Relaxed surfaces of Ca2CrWO6 (P21/c)

Miller indices refer to the conventional cell with roughly a = 5.4 Å, b = 5.5 Å, c = 9.3 Å, beta = 125.3°. A slab's termination, or an adsorbate's site, needn't be the most stable one. Unless it was free, the lattice is the bulk crystal's, which may come from another functional.

A (010) slab (8 Ca, 4 Cr, 24 O and 4 W atoms, net moment 16 μB), relaxed in r2SCAN:
40
Lattice="5.3728 0 0 -0.023 7.6562 0 0 0 26.4061" pbc="T T F"
O 3.744 7.172 7.58
O 1.097 0.263 8.077
Ca 5.339 5.955 8.728
W 2.697 0.016 8.881
O 3.121 1.864 8.994
Cr 2.689 3.823 9.088
O 2.197 5.762 9.245
Ca 0.052 1.795 9.39
O 4.454 4.201 10.159
O 4.226 7.348 10.227
O 1.571 0.311 10.731
O 1.546 3.469 10.804
Ca 2.703 5.853 11.512
O 4.913 1.962 11.719
Cr 5.366 0.005 11.841
W -0.011 3.853 11.791
O 0.399 5.726 11.994
Ca 2.62 1.855 12.058
O 3.766 4.145 12.892
O 3.71 7.374 12.978
O 1.035 3.546 13.428
O 1.091 0.317 13.514
Ca 5.295 5.683 14.348
O 3.097 1.898 14.412
W 2.687 0.024 14.616
Cr 2.668 3.833 14.565
O 2.215 5.79 14.687
Ca 0.028 2.025 14.894
O 4.221 7.297 15.602
O 4.246 4.139 15.675
O 1.78 0.373 16.247
O 1.551 3.52 16.179
Ca 2.727 5.623 17.016
O 4.895 1.934 17.161
Cr -0.009 7.651 17.318
O 0.423 5.692 17.412
W -0.001 3.845 17.525
Ca 2.665 2.127 17.678
O 3.772 4.091 18.329
O 1.069 3.344 18.826

A (001) slab (8 Ca, 4 Cr, 24 O and 4 W atoms, net moment 10 μB), relaxed in r2SCAN with the first 14 atoms held:
40
Lattice="5.3728 0 0 0 5.4765 0 0 0 28.743" pbc="T T F"
Cr 0.023 0 11.653
W 2.709 2.738 11.653
O 3.809 1.153 11.967
O 4.281 3.869 11.951
O 0.443 0.101 13.575
Ca 5.352 2.488 13.556
O 2.301 2.839 13.558
Ca 2.765 5.226 13.577
O 3.836 1.131 15.182
O 4.308 3.891 15.166
W 0.034 0 15.481
Cr 2.721 2.738 15.481
O 1.134 1.586 15.795
O 1.606 4.345 15.779
O 3.954 1.245 7.512
O 4.238 4.053 7.458
Cr 2.694 2.796 7.65
W 5.268 0.03 7.912
O 1.192 1.464 8.048
O 1.429 4.318 8.055
Ca 2.574 0.258 9.635
Ca 0.085 2.922 9.624
O 4.907 5.394 9.712
O 3.166 2.62 9.811
O 1.134 1.603 11.315
O 1.598 4.323 11.304
Ca 2.679 0.246 17.377
O 3.124 2.642 17.422
Ca 0.104 2.997 17.405
O 4.998 5.361 17.383
O 1.134 1.612 19.035
O 1.664 4.357 19.011
W 2.761 2.72 19.324
Cr 0.039 5.447 19.353
O 3.817 1.097 19.616
O 4.361 3.814 19.592
Ca 0.11 2.375 21.03
Ca 2.585 5.227 21.015
O 2.367 2.843 21.203
O 0.4 0.129 21.268

A (111) slab (16 Ca, 8 Cr, 48 O and 8 W atoms, net moment 32 μB), relaxed in r2SCAN:
80
Lattice="7.672 0 0 -0.1626 10.8261 0 0 0 26.2859" pbc="T T F"
O 4.327 6.565 7.586
O 3.457 1.19 7.674
O 3.703 3.853 8.028
O 3.507 9.225 8.039
O 5.596 10.812 8.68
W 3.875 5.436 8.85
Ca 5.424 8.242 8.82
W 3.728 10.822 8.883
Ca 5.687 2.709 9.126
Cr 0 5.443 9.074
O 1.992 5.852 9.056
Ca 1.841 8.208 9.091
Cr -0.128 10.802 9.093
Ca 2.239 2.577 9.204
O 5.742 4.997 9.273
O 1.825 10.753 9.526
O 0.378 3.676 10.142
O 7.309 8.948 10.097
O 4.094 1.539 10.246
O 4.155 6.94 10.246
O 7.217 1.241 10.636
O 3.542 4.23 10.677
O 4.055 9.675 10.678
O 7.481 6.409 10.92
O 1.867 8.086 11.401
Ca 1.886 5.487 11.581
Ca 5.463 5.481 11.627
W 0.046 2.687 11.721
O 1.925 2.22 11.804
Cr 3.88 2.695 11.827
O 5.834 3.173 11.831
W -0.039 8.07 11.767
Cr 3.82 8.1 11.793
Ca 2.169 10.711 11.827
Ca 5.728 10.676 11.91
O 5.768 8.122 12.23
O 0.189 9.745 12.763
O 0.416 4.198 12.917
O 3.563 6.426 12.867
O 4.233 1.098 12.973
O 7.462 1.573 13.312
O 0.298 7.072 13.419
O 3.445 9.299 13.369
O 3.672 3.752 13.523
O 5.765 5.375 14.056
Ca 5.805 2.821 14.376
O 2.099 0.451 14.482
Ca 1.692 2.786 14.459
Cr 0.041 5.397 14.493
W 3.9 5.427 14.519
O 5.699 10.324 14.455
Cr -0.019 10.802 14.459
W 3.815 10.81 14.565
Ca 1.975 8.01 14.705
Ca 6.07 8.016 14.659
O 1.994 5.412 14.885
O 4.052 7.088 15.366
O 4.478 1.43 15.65
O 7.478 3.822 15.608
O 0.319 9.267 15.609
O 7.601 1.132 16.04
O 7.378 6.557 16.04
O 3.483 9.821 16.144
O 4.224 4.549 16.189
O 2.036 2.744 16.76
O 5.791 8.5 17.013
Ca 1.785 0.094 17.082
Cr 3.989 2.695 17.193
Ca 2.02 5.289 17.194
O 1.869 7.645 17.23
Cr 3.861 8.054 17.212
Ca 5.846 10.788 17.16
W 0.133 2.676 17.403
W -0.014 8.061 17.436
Ca 6.109 5.255 17.466
O 5.936 2.685 17.606
O 0.354 4.272 18.247
O 0.158 9.644 18.258
O 0.566 1.481 18.611
O 7.206 6.932 18.7

A (11-3) slab (16 Ca, 8 Cr, 48 O and 8 W atoms, net moment 24.1 μB), relaxed in r2SCAN:
80
Lattice="7.672 0 0 0.1305 10.8493 0 0 0 26.1505" pbc="T T F"
O 0.311 3.851 7.566
O 7.476 6.613 7.847
O 3.775 4.313 8.038
O 0.238 1.028 8.062
Ca 5.815 5.104 8.493
Ca 1.865 5.263 8.639
O 5.838 2.635 8.742
W 0.069 2.664 8.866
Cr 3.963 8.132 8.927
O 1.966 7.744 8.964
W 7.736 7.939 9.027
O 5.959 8.613 8.968
Cr 3.926 2.838 9.087
Ca 1.949 0.097 9.266
Ca 6.132 0.067 9.253
O 1.961 2.659 9.383
O 4.066 0.942 9.986
O 7.456 4.27 10.138
O 4.479 6.435 10.143
O 0.49 9.683 10.22
O 7.465 1.546 10.626
O 4.174 3.724 10.719
O 3.675 9.281 10.713
O 7.576 7.143 10.751
O 2.079 5.476 11.186
Ca 1.918 8.027 11.577
Ca 5.67 8.07 11.645
W 3.923 0.012 11.698
Ca 2.137 2.812 11.749
Cr 0.137 5.415 11.696
W 3.973 5.443 11.661
O 5.954 10.434 11.704
O 2.027 0.448 11.769
Ca 6.056 2.901 11.787
Cr 0.23 10.842 11.775
O 5.875 5.404 12.189
O 4.266 1.577 12.755
O 0.345 3.803 12.812
O 3.708 7.012 12.784
O 0.615 9.311 12.981
O 3.588 4.276 13.169
O 3.858 9.784 13.338
O 7.478 1.16 13.395
O 0.494 6.575 13.366
O 5.999 8.183 13.961
O 2.045 2.29 14.381
Cr 3.973 2.745 14.376
O 5.92 3.153 14.446
Ca 5.818 10.686 14.364
Ca 2.066 10.775 14.401
W 0.148 2.725 14.453
Ca 6.204 5.517 14.506
W 0.229 8.144 14.49
Cr 4.066 8.172 14.454
Ca 2.284 5.56 14.573
O 2.123 8.111 14.965
O 0.527 4.306 15.438
O 4.299 6.444 15.399
O 7.701 9.863 15.432
O 4.279 1.191 15.525
O 3.713 3.904 15.931
O 7.396 7.152 16.007
O 4.418 9.317 16.013
O 7.678 1.796 16.165
O 2.111 0.078 16.768
Ca 2.123 2.641 16.885
Ca 5.612 2.671 16.897
W 4.138 5.648 17.124
Cr 0.277 10.749 17.064
O 5.915 4.974 17.182
Cr 0.239 5.455 17.224
O 2.237 5.843 17.186
W 4.003 0.074 17.285
O 5.906 0.103 17.409
Ca 2.337 8.324 17.512
Ca 6.059 8.483 17.658
O 3.833 1.71 18.088
O 0.428 9.274 18.113
O 4.399 6.974 18.304
O 3.891 9.736 18.584

A (011) slab (24 Ca, 12 Cr, 72 O and 12 W atoms, net moment 36 μB), relaxed in r2SCAN with the first 44 atoms held:
120
Lattice="9.4133 0 0 0.0262 10.7456 0 0 0 28.3827" pbc="T T F"
Cr 1.672 2.671 11.964
Cr 6.385 5.357 11.964
Cr 1.685 8.044 11.964
Cr 6.398 10.73 11.964
O 2.595 1.081 12.719
O 2.608 6.454 12.719
Ca 4.668 2.62 12.88
Ca 4.681 7.992 12.88
O 0.048 2.255 13.001
O 0.061 7.628 13.001
O 6.791 1.571 13.085
O 7.56 4.239 13.098
O 6.804 6.943 13.085
O 7.573 9.612 13.098
O 4.879 4.941 13.165
O 4.892 10.314 13.165
Ca 0.259 5.305 13.287
Ca 0.272 10.678 13.287
O 2.367 3.784 13.445
O 2.38 9.157 13.445
W 7.972 2.667 14.191
W 3.272 5.353 14.191
W 7.985 8.04 14.191
W 3.285 10.726 14.191
O 4.163 1.55 14.938
O 4.176 6.922 14.938
Ca 6.271 0.029 15.095
Ca 6.284 5.401 15.095
O 1.651 0.393 15.217
O 1.664 5.766 15.217
O 8.383 1.095 15.285
O 9.153 3.763 15.298
O 8.397 6.468 15.285
O 9.166 9.136 15.298
O 6.482 3.079 15.382
O 6.495 8.452 15.382
Ca 1.862 2.714 15.503
Ca 1.876 8.087 15.503
O 3.936 4.253 15.664
O 3.949 9.625 15.664
Cr 4.858 2.663 16.418
Cr 0.158 5.349 16.418
Cr 4.871 8.036 16.418
Cr 0.171 10.722 16.418
Cr 7.864 2.321 7.719
Cr 7.992 7.966 7.682
O 9.274 1.118 8.172
O 8.84 6.339 8.214
Ca 1.542 7.782 8.365
O 6.116 2.243 8.478
Ca 1.529 2.674 8.588
O 6.224 7.53 8.576
O 3.472 1.645 8.797
O 4.417 4.281 8.804
O 1.62 4.901 8.78
O 3.544 7.015 8.763
O 4.459 9.615 8.787
O 8.353 9.412 8.923
O 1.619 9.942 8.893
O 8.522 3.795 9.032
Ca 6.441 5.278 8.984
Ca 6.375 10.707 9.017
W 4.701 2.7 9.632
W 4.76 8.044 9.63
W 0.077 5.332 9.678
W 0.158 10.71 9.656
O 0.953 6.933 10.437
O 1.04 1.483 10.486
Ca 3.132 5.429 10.545
Ca 3.161 10.741 10.537
O 7.894 0.481 10.718
O 5.199 1.122 10.821
O 7.891 5.798 10.762
O 5.214 6.48 10.844
O 5.988 3.743 10.868
O 6.001 9.125 10.879
O 3.31 3.144 10.976
O 3.353 8.466 10.991
Ca 8.052 2.745 11.109
Ca 8.077 8.127 11.064
O 0.697 4.244 11.211
O 0.625 9.607 11.25
O 5.76 1.043 17.106
O 5.683 6.39 17.148
Ca 7.895 2.647 17.307
Ca 7.893 7.943 17.332
O 3.2 2.264 17.436
O 1.356 4.168 17.418
Ca 3.302 5.428 17.484
O 3.263 7.714 17.5
O 0.55 1.592 17.638
O 8.036 5.005 17.625
O 0.634 6.964 17.562
O 1.339 9.604 17.567
O 8.036 10.239 17.586
Ca 3.489 10.721 17.566
O 5.653 3.7 17.906
O 5.517 9.182 17.857
W 6.407 5.312 18.698
W 6.456 10.709 18.672
W 1.78 2.632 18.801
W 1.792 8.145 18.803
O 7.418 1.45 19.263
O 7.117 6.937 19.283
O 4.883 0.545 19.591
O 4.733 5.549 19.621
Ca 9.315 5.748 19.584
Ca 9.271 10.631 19.57
O 2.262 6.549 19.714
Ca 5.073 8.013 19.724
O 2.923 9.39 19.694
O 0.303 8.38 19.8
O 6.924 9.638 20.048
Ca 5.657 2.689 20.056
O 1.161 3.975 20.067
O 7.185 4.395 20.072
O 1.288 1.321 20.229
O 3.428 2.799 20.203
Cr 2.932 4.719 20.195
Cr 3.094 0.828 20.278
